Relaxed structures from a DFT study of WF6 adsorbed on chlorinated monoclinic HfO2(-111), with 2.3 terminal Cl and 6.9 bridging Cl per nm²

They can include metastable forms and reference structures, such as a clean host or a free molecule. Learned potentials proposed many of the starting structures, and made any amorphous part.

A slab (Cl24F6Hf36O60W), relaxed in r2SCAN+rVV10 with the first 42 atoms held:
127
Lattice="11.8704 0 0 -4.9449 11.0328 0 0 0 32" pbc="T T F"
Cl 4.511 2.11 5
Cl -1.092 5.788 5.001
Cl 5.171 9.465 5
Cl -0.351 2.509 5.469
Cl 5.913 6.187 5.468
Cl 0.31 9.863 5.469
Cl 7.944 3.608 5.684
Cl 2.34 7.286 5.684
Cl -3.265 10.963 5.684
Cl 7.888 0.628 5.99
Cl 2.283 4.305 5.99
Cl -3.322 7.982 5.99
O 10.39 0.469 7.192
Hf 9.594 2.335 7.177
O 4.785 4.146 7.191
Hf 3.989 6.012 7.177
O -0.821 7.824 7.192
Hf -1.616 9.69 7.177
Hf 3.752 2.41 7.281
Hf -1.853 6.087 7.281
Hf 4.412 9.765 7.281
O 4.139 0.48 7.472
O -1.466 4.158 7.473
O 4.799 7.835 7.473
Hf 6.124 0.074 7.667
Hf 0.519 3.752 7.667
Hf 6.784 7.429 7.666
O 1.78 2.051 7.759
O 8.045 5.729 7.76
O 2.44 9.406 7.759
Hf 0.452 0.42 7.875
Hf 6.717 4.098 7.874
Hf 1.112 7.775 7.874
O 5.896 2.092 8.122
O 0.29 5.77 8.122
O 6.556 9.447 8.122
O -0.585 2.196 8.509
O 5.681 5.873 8.509
O 0.076 9.551 8.509
O 8.383 2.891 8.671
O 2.777 6.569 8.671
O -2.828 10.246 8.671
O 3.76 2.921 9.387
O -1.845 6.599 9.389
O 4.42 10.276 9.389
O 6.624 0.19 9.748
O 1.019 3.868 9.748
O 7.285 7.545 9.748
O 0.23 0.289 9.986
O 6.495 3.967 9.985
O 0.889 7.645 9.985
Hf 5.439 2.032 10.284
Hf -0.167 5.71 10.283
Hf 6.099 9.388 10.284
O 4.853 7.765 10.45
O 4.191 0.409 10.451
O -1.413 4.087 10.451
Hf -0.273 2.316 10.623
Hf 5.993 5.993 10.623
Hf 0.387 9.67 10.623
Hf 8.528 3.477 10.667
Hf 2.923 7.157 10.665
Hf -2.683 10.832 10.668
O 9.672 1.692 10.828
O 4.067 5.369 10.828
O -1.538 9.046 10.83
Hf 8.43 0.062 10.982
Hf 2.825 3.739 10.98
Hf -2.782 7.416 10.982
O 1.754 1.819 11.296
O 8.021 5.497 11.296
O 2.415 9.176 11.295
O 7.239 1.909 11.516
O 1.635 5.588 11.513
O -3.972 9.263 11.518
O 4.497 2.842 11.883
O -1.109 6.518 11.885
O 5.157 10.198 11.884
O -0.125 2.903 12.644
O 6.144 6.584 12.642
O 0.536 10.26 12.643
O 3.244 7.267 12.747
O 8.845 3.586 12.751
O -2.366 10.939 12.752
O 7.974 0.001 13.146
O 2.372 3.679 13.142
O -3.233 7.355 13.148
Hf 1.546 1.678 13.412
Hf 7.812 5.354 13.414
Hf 2.208 9.034 13.412
O 0.208 0.058 13.51
O 6.471 3.736 13.505
O 0.869 7.416 13.503
Hf 7.73 2.023 13.573
Hf 2.132 5.702 13.562
Hf -3.479 9.377 13.572
O 9.715 1.622 13.808
O 4.115 5.301 13.805
O -1.495 8.976 13.815
Hf 4.498 3.369 13.99
Hf -1.104 7.045 13.99
Hf 5.16 10.725 13.993
O 3.461 1.628 14.113
Hf -1.356 3.442 14.14
O -2.145 5.306 14.123
Hf 4.913 7.122 14.137
O 4.125 8.985 14.116
Hf -0.694 10.798 14.138
Cl 0.387 5.14 15.238
Cl 5.979 1.468 15.266
Cl 6.647 8.821 15.268
Cl 0.313 2.169 15.61
Cl 6.577 5.844 15.608
Cl 0.975 9.522 15.607
Cl 8.573 3.252 15.8
Cl 2.985 6.937 15.806
Cl -2.619 10.613 15.814
Cl 3.769 3.667 16.284
Cl -1.801 7.337 16.297
Cl 4.446 11.022 16.29
F -1.044 4.325 17.821
F 0.825 6.123 18.168
F 1.269 3.628 18.728
W 0.01 4.867 19.238
F -1.265 6.098 19.711
F -0.797 3.613 20.31
F 1.068 5.383 20.646

A slab (Cl24F6Hf36O60W), relaxed in r2SCAN+rVV10 with the first 42 atoms held:
127
Lattice="11.8704 0 0 -4.9449 11.0328 0 0 0 32" pbc="T T F"
Cl 4.511 2.11 5
Cl -1.092 5.788 5.001
Cl 5.171 9.465 5
Cl -0.351 2.509 5.469
Cl 5.913 6.187 5.468
Cl 0.31 9.863 5.469
Cl 7.944 3.608 5.684
Cl 2.34 7.286 5.684
Cl -3.265 10.963 5.684
Cl 7.888 0.628 5.99
Cl 2.283 4.305 5.99
Cl -3.322 7.982 5.99
O 10.39 0.469 7.192
Hf 9.594 2.335 7.177
O 4.785 4.146 7.191
Hf 3.989 6.012 7.177
O -0.821 7.824 7.192
Hf -1.616 9.69 7.177
Hf 3.752 2.41 7.281
Hf -1.853 6.087 7.281
Hf 4.412 9.765 7.281
O 4.139 0.48 7.472
O -1.466 4.158 7.473
O 4.799 7.835 7.473
Hf 6.124 0.074 7.667
Hf 0.519 3.752 7.667
Hf 6.784 7.429 7.666
O 1.78 2.051 7.759
O 8.045 5.729 7.76
O 2.44 9.406 7.759
Hf 0.452 0.42 7.875
Hf 6.717 4.098 7.874
Hf 1.112 7.775 7.874
O 5.896 2.092 8.122
O 0.29 5.77 8.122
O 6.556 9.447 8.122
O -0.585 2.196 8.509
O 5.681 5.873 8.509
O 0.076 9.551 8.509
O 8.383 2.891 8.671
O 2.777 6.569 8.671
O -2.828 10.246 8.671
O 3.76 2.922 9.389
O -1.845 6.598 9.388
O 4.42 10.276 9.389
O 6.625 0.19 9.748
O 1.018 3.868 9.747
O 7.284 7.545 9.748
O 0.229 0.29 9.985
O 6.495 3.966 9.986
O 0.889 7.644 9.986
Hf 5.438 2.033 10.284
Hf -0.166 5.71 10.284
Hf 6.098 9.387 10.283
O 4.193 0.41 10.449
O -1.414 4.087 10.451
O 4.852 7.764 10.451
Hf -0.273 2.315 10.623
Hf 5.992 5.993 10.623
Hf 0.388 9.67 10.623
Hf 8.527 3.477 10.668
Hf 2.922 7.155 10.667
Hf -2.682 10.834 10.665
O 9.672 1.691 10.83
O 4.067 5.369 10.828
O -1.538 9.047 10.828
Hf 8.428 0.061 10.982
Hf 2.824 3.74 10.982
Hf -2.78 7.416 10.98
O 1.754 1.821 11.295
O 8.019 5.497 11.296
O 2.415 9.175 11.296
O 7.238 1.908 11.518
O 1.633 5.586 11.516
O -3.971 9.265 11.513
O 4.497 2.844 11.884
O -1.109 6.52 11.883
O 5.156 10.195 11.885
O -0.125 2.905 12.643
O 6.14 6.581 12.645
O 0.539 10.262 12.642
O -2.362 10.945 12.747
O 8.843 3.584 12.752
O 3.239 7.264 12.751
O 7.977 0 13.147
O 2.369 3.679 13.146
O -3.234 7.357 13.142
Hf 1.547 1.679 13.412
Hf 7.811 5.356 13.413
Hf 2.206 9.031 13.413
O 0.208 0.061 13.502
O 6.473 3.736 13.511
O 0.865 7.413 13.505
Hf 7.731 2.022 13.572
Hf 2.124 5.7 13.573
Hf -3.474 9.38 13.563
O 9.715 1.621 13.814
O 4.11 5.3 13.808
O -1.491 8.979 13.805
Hf 4.499 3.37 13.993
Hf -1.108 7.047 13.99
Hf 5.161 10.723 13.989
O 3.464 1.63 14.116
Hf -1.355 3.443 14.138
O -2.144 5.306 14.113
Hf 4.909 7.12 14.14
O 4.12 8.984 14.122
Hf -0.693 10.8 14.137
Cl 6.651 8.82 15.239
Cl 5.986 1.466 15.268
Cl 0.373 5.145 15.266
Cl 0.313 2.167 15.607
Cl 6.578 5.848 15.61
Cl 0.97 9.521 15.608
Cl 8.59 3.259 15.813
Cl 2.967 6.93 15.8
Cl -2.621 10.615 15.806
Cl 3.785 3.667 16.29
Cl -1.839 7.345 16.284
Cl 4.456 11.016 16.294
F 5.215 8.019 17.82
F 7.057 9.846 18.16
F 7.521 7.369 18.777
W 6.239 8.602 19.241
F 4.94 9.826 19.668
F 5.43 7.359 20.326
F 7.266 9.16 20.656

A slab (Cl24F6Hf36O60W), relaxed in r2SCAN+rVV10 with the first 42 atoms held:
127
Lattice="11.8704 0 0 -4.9449 11.0328 0 0 0 32" pbc="T T F"
Cl 4.511 2.11 5
Cl -1.092 5.788 5.001
Cl 5.171 9.465 5
Cl -0.351 2.509 5.469
Cl 5.913 6.187 5.468
Cl 0.31 9.863 5.469
Cl 7.944 3.608 5.684
Cl 2.34 7.286 5.684
Cl -3.265 10.963 5.684
Cl 7.888 0.628 5.99
Cl 2.283 4.305 5.99
Cl -3.322 7.982 5.99
O 10.39 0.469 7.192
Hf 9.594 2.335 7.177
O 4.785 4.146 7.191
Hf 3.989 6.012 7.177
O -0.821 7.824 7.192
Hf -1.616 9.69 7.177
Hf 3.752 2.41 7.281
Hf -1.853 6.087 7.281
Hf 4.412 9.765 7.281
O 4.139 0.48 7.472
O -1.466 4.158 7.473
O 4.799 7.835 7.473
Hf 6.124 0.074 7.667
Hf 0.519 3.752 7.667
Hf 6.784 7.429 7.666
O 1.78 2.051 7.759
O 8.045 5.729 7.76
O 2.44 9.406 7.759
Hf 0.452 0.42 7.875
Hf 6.717 4.098 7.874
Hf 1.112 7.775 7.874
O 5.896 2.092 8.122
O 0.29 5.77 8.122
O 6.556 9.447 8.122
O -0.585 2.196 8.509
O 5.681 5.873 8.509
O 0.076 9.551 8.509
O 8.383 2.891 8.671
O 2.777 6.569 8.671
O -2.828 10.246 8.671
O 3.76 2.921 9.389
O -1.845 6.599 9.388
O 4.42 10.276 9.387
O 6.625 0.19 9.747
O 1.02 3.868 9.747
O 7.284 7.545 9.747
O 0.23 0.29 9.985
O 6.495 3.967 9.985
O 0.89 7.644 9.986
Hf 5.439 2.032 10.283
Hf -0.166 5.71 10.284
Hf 6.099 9.387 10.283
O 4.192 0.409 10.449
O -1.412 4.087 10.449
O 4.852 7.764 10.45
Hf -0.272 2.316 10.623
Hf 5.993 5.993 10.622
Hf 0.388 9.671 10.623
Hf 8.529 3.479 10.666
Hf 2.923 7.154 10.667
Hf -2.682 10.833 10.667
O 9.673 1.692 10.828
O 4.067 5.368 10.829
O -1.537 9.047 10.828
Hf 8.431 0.062 10.98
Hf 2.824 3.738 10.982
Hf -2.78 7.417 10.981
O 1.755 1.82 11.296
O 8.021 5.498 11.295
O 2.414 9.175 11.296
O 7.24 1.91 11.513
O 1.633 5.585 11.518
O -3.971 9.264 11.514
O 4.496 2.839 11.885
O -1.108 6.521 11.884
O 5.157 10.197 11.882
O -0.121 2.908 12.642
O 6.143 6.584 12.641
O 0.536 10.263 12.643
O 8.849 3.589 12.748
O 3.24 7.262 12.751
O -2.364 10.943 12.75
O 7.978 0.002 13.143
O 2.373 3.678 13.147
O -3.234 7.357 13.145
Hf 1.547 1.677 13.413
Hf 7.814 5.357 13.412
Hf 2.207 9.034 13.412
O 0.206 0.059 13.502
O 6.475 3.74 13.501
O 0.869 7.414 13.508
Hf 7.735 2.025 13.565
Hf 2.127 5.7 13.572
Hf -3.479 9.378 13.568
O 9.719 1.624 13.807
O 4.112 5.299 13.811
O -1.493 8.979 13.806
Hf 4.503 3.367 13.988
Hf -1.104 7.049 13.993
Hf 5.159 10.725 13.989
O 3.461 1.628 14.127
Hf -1.352 3.445 14.136
O -2.14 5.308 14.117
Hf 4.912 7.121 14.135
O 4.123 8.984 14.112
Hf -0.693 10.799 14.139
Cl 5.993 1.469 15.249
Cl 0.383 5.145 15.268
Cl 6.642 8.821 15.261
Cl 0.314 2.168 15.606
Cl 6.581 5.846 15.605
Cl 0.976 9.526 15.606
Cl 8.591 3.261 15.808
Cl 2.986 6.938 15.811
Cl -2.643 10.604 15.795
Cl 3.804 3.67 16.293
Cl -1.813 7.351 16.29
Cl 4.444 11.021 16.286
F 4.535 0.63 17.793
F 2.171 1.606 18.365
F -2.117 10.253 19.136
W 3.558 0.895 19.338
F 4.303 2.563 19.515
F 4.937 0.172 20.316
F 2.601 1.142 20.885

A slab (Cl24F6Hf36O60W), relaxed in r2SCAN+rVV10 with the first 42 atoms held:
127
Lattice="11.8704 0 0 -4.9449 11.0328 0 0 0 32" pbc="T T F"
Cl 4.511 2.11 5
Cl -1.092 5.788 5.001
Cl 5.171 9.465 5
Cl -0.351 2.509 5.469
Cl 5.913 6.187 5.468
Cl 0.31 9.863 5.469
Cl 7.944 3.608 5.684
Cl 2.34 7.286 5.684
Cl -3.265 10.963 5.684
Cl 7.888 0.628 5.99
Cl 2.283 4.305 5.99
Cl -3.322 7.982 5.99
O 10.39 0.469 7.192
Hf 9.594 2.335 7.177
O 4.785 4.146 7.191
Hf 3.989 6.012 7.177
O -0.821 7.824 7.192
Hf -1.616 9.69 7.177
Hf 3.752 2.41 7.281
Hf -1.853 6.087 7.281
Hf 4.412 9.765 7.281
O 4.139 0.48 7.472
O -1.466 4.158 7.473
O 4.799 7.835 7.473
Hf 6.124 0.074 7.667
Hf 0.519 3.752 7.667
Hf 6.784 7.429 7.666
O 1.78 2.051 7.759
O 8.045 5.729 7.76
O 2.44 9.406 7.759
Hf 0.452 0.42 7.875
Hf 6.717 4.098 7.874
Hf 1.112 7.775 7.874
O 5.896 2.092 8.122
O 0.29 5.77 8.122
O 6.556 9.447 8.122
O -0.585 2.196 8.509
O 5.681 5.873 8.509
O 0.076 9.551 8.509
O 8.383 2.891 8.671
O 2.777 6.569 8.671
O -2.828 10.246 8.671
O 3.76 2.922 9.387
O -1.846 6.599 9.389
O 4.42 10.276 9.389
O 6.624 0.19 9.748
O 1.019 3.868 9.747
O 7.284 7.545 9.748
O 0.229 0.288 9.986
O 6.495 3.967 9.985
O 0.89 7.645 9.985
Hf 5.438 2.032 10.283
Hf -0.167 5.71 10.284
Hf 6.099 9.387 10.284
O -1.414 4.087 10.45
O 4.192 0.409 10.451
O 4.852 7.764 10.451
Hf -0.273 2.315 10.622
Hf 5.993 5.993 10.623
Hf 0.388 9.67 10.623
Hf 8.527 3.477 10.667
Hf 2.923 7.155 10.667
Hf -2.682 10.831 10.667
O 9.672 1.691 10.829
O 4.067 5.37 10.829
O -1.538 9.046 10.829
Hf 8.43 0.061 10.982
Hf 2.824 3.74 10.98
Hf -2.781 7.416 10.983
O 1.755 1.819 11.293
O 8.02 5.497 11.297
O 2.415 9.175 11.296
O 7.238 1.908 11.515
O 1.634 5.587 11.516
O -3.972 9.262 11.517
O 4.496 2.843 11.883
O -1.108 6.52 11.885
O 5.157 10.197 11.885
O -0.124 2.906 12.64
O 6.143 6.583 12.643
O 0.537 10.26 12.643
O 8.845 3.585 12.75
O 3.241 7.266 12.751
O -2.366 10.939 12.75
O 7.976 0.001 13.147
O 2.371 3.678 13.143
O -3.235 7.355 13.148
Hf 1.548 1.677 13.407
Hf 7.812 5.354 13.413
Hf 2.208 9.034 13.413
O 0.208 0.057 13.507
O 6.47 3.736 13.503
O 0.869 7.415 13.508
Hf 7.73 2.023 13.57
Hf 2.127 5.701 13.57
Hf -3.479 9.376 13.572
O 9.716 1.623 13.811
O 4.111 5.301 13.809
O -1.494 8.976 13.811
Hf 4.498 3.369 13.99
Hf -1.104 7.045 13.994
Hf 5.161 10.725 13.993
O 3.463 1.628 14.111
Hf -1.352 3.443 14.137
O -2.141 5.305 14.115
Hf 4.911 7.122 14.137
O 4.122 8.986 14.122
Hf -0.694 10.798 14.137
Cl 5.982 1.467 15.265
Cl 0.383 5.144 15.262
Cl 6.646 8.822 15.268
Cl 0.323 2.166 15.596
Cl 6.575 5.844 15.607
Cl 0.974 9.523 15.607
Cl 8.572 3.261 15.796
Cl 2.986 6.935 15.812
Cl -2.618 10.613 15.813
Cl 9.403 -0.001 16.295
Cl 3.773 3.662 16.285
Cl -1.821 7.336 16.291
F -0.986 3.945 17.875
F -0.335 1.551 18.662
F 9.075 2.371 18.887
W -1.161 2.992 19.448
F 0.474 3.627 19.997
F -1.981 4.441 20.224
F 10.543 2.05 21.014

A slab (Cl24F6Hf36O60W), relaxed in r2SCAN+rVV10 with the first 42 atoms held:
127
Lattice="11.8704 0 0 -4.9449 11.0328 0 0 0 32" pbc="T T F"
Cl 4.511 2.11 5
Cl -1.092 5.788 5.001
Cl 5.171 9.465 5
Cl -0.351 2.509 5.469
Cl 5.913 6.187 5.468
Cl 0.31 9.863 5.469
Cl 7.944 3.608 5.684
Cl 2.34 7.286 5.684
Cl -3.265 10.963 5.684
Cl 7.888 0.628 5.99
Cl 2.283 4.305 5.99
Cl -3.322 7.982 5.99
O 10.39 0.469 7.192
Hf 9.594 2.335 7.177
O 4.785 4.146 7.191
Hf 3.989 6.012 7.177
O -0.821 7.824 7.192
Hf -1.616 9.69 7.177
Hf 3.752 2.41 7.281
Hf -1.853 6.087 7.281
Hf 4.412 9.765 7.281
O 4.139 0.48 7.472
O -1.466 4.158 7.473
O 4.799 7.835 7.473
Hf 6.124 0.074 7.667
Hf 0.519 3.752 7.667
Hf 6.784 7.429 7.666
O 1.78 2.051 7.759
O 8.045 5.729 7.76
O 2.44 9.406 7.759
Hf 0.452 0.42 7.875
Hf 6.717 4.098 7.874
Hf 1.112 7.775 7.874
O 5.896 2.092 8.122
O 0.29 5.77 8.122
O 6.556 9.447 8.122
O -0.585 2.196 8.509
O 5.681 5.873 8.509
O 0.076 9.551 8.509
O 8.383 2.891 8.671
O 2.777 6.569 8.671
O -2.828 10.246 8.671
O 3.761 2.92 9.388
O -1.843 6.599 9.387
O 4.418 10.28 9.387
O 1.02 3.868 9.745
O 7.285 7.544 9.745
O 6.623 0.192 9.75
O 0.23 0.291 9.985
O 6.494 3.966 9.985
O 0.887 7.642 9.987
Hf 5.441 2.031 10.285
Hf -0.158 5.703 10.275
Hf 6.094 9.39 10.282
O 4.191 0.407 10.448
O -1.413 4.087 10.444
O 4.853 7.764 10.447
Hf -0.275 2.318 10.628
Hf 5.991 5.992 10.624
Hf 0.386 9.67 10.625
Hf 8.528 3.48 10.668
Hf 2.923 7.156 10.668
Hf -2.682 10.833 10.666
O 9.672 1.696 10.831
O 4.068 5.367 10.828
O -1.539 9.04 10.833
Hf 8.429 0.065 10.983
Hf 2.827 3.736 10.981
Hf -2.789 7.413 10.972
O 1.75 1.821 11.297
O 8.019 5.499 11.295
O 2.415 9.178 11.293
O 7.245 1.917 11.516
O 1.636 5.582 11.511
O -3.974 9.263 11.509
O 4.494 2.832 11.886
O -1.116 6.494 11.882
O 5.157 10.201 11.881
O -0.13 2.919 12.649
O 6.145 6.586 12.642
O 0.529 10.256 12.644
O 3.248 7.264 12.746
O -2.365 10.942 12.75
O 8.858 3.612 12.762
O 7.974 0.005 13.146
O 2.376 3.676 13.144
O -3.231 7.354 13.145
Hf 1.541 1.684 13.414
Hf 7.807 5.36 13.421
Hf 2.211 9.036 13.412
O 0.207 0.062 13.505
O 6.473 3.734 13.504
O 0.873 7.412 13.473
Hf 7.736 2.028 13.578
Hf 2.138 5.698 13.566
Hf -3.485 9.383 13.557
O 9.723 1.628 13.797
O 4.121 5.295 13.799
O -1.505 8.966 13.812
Hf -1.09 7.038 13.938
Hf 4.497 3.361 13.997
Hf 5.16 10.73 13.995
O 3.447 1.621 14.137
Hf 4.912 7.121 14.139
O 4.128 8.986 14.109
Hf -0.7 10.79 14.146
Hf -1.363 3.457 14.157
O -2.175 5.335 14.218
Cl 0.38 5.144 15.236
Cl 5.976 1.457 15.256
Cl 6.652 8.81 15.256
Cl 0.312 2.166 15.609
Cl 6.577 5.836 15.608
Cl 0.98 9.513 15.595
Cl 8.563 3.208 15.802
Cl 2.977 6.934 15.795
Cl -2.623 10.553 15.818
F -1.404 7.41 15.896
Cl 3.786 3.675 16.284
Cl 4.458 11.013 16.286
F -1.953 5.477 17.334
F -3.277 7.47 17.477
F 0.202 6.857 17.698
F -1.053 8.867 17.908
W -1.583 7.111 18.158
F -2.383 7.901 19.63
Cl -0.976 5.715 19.888
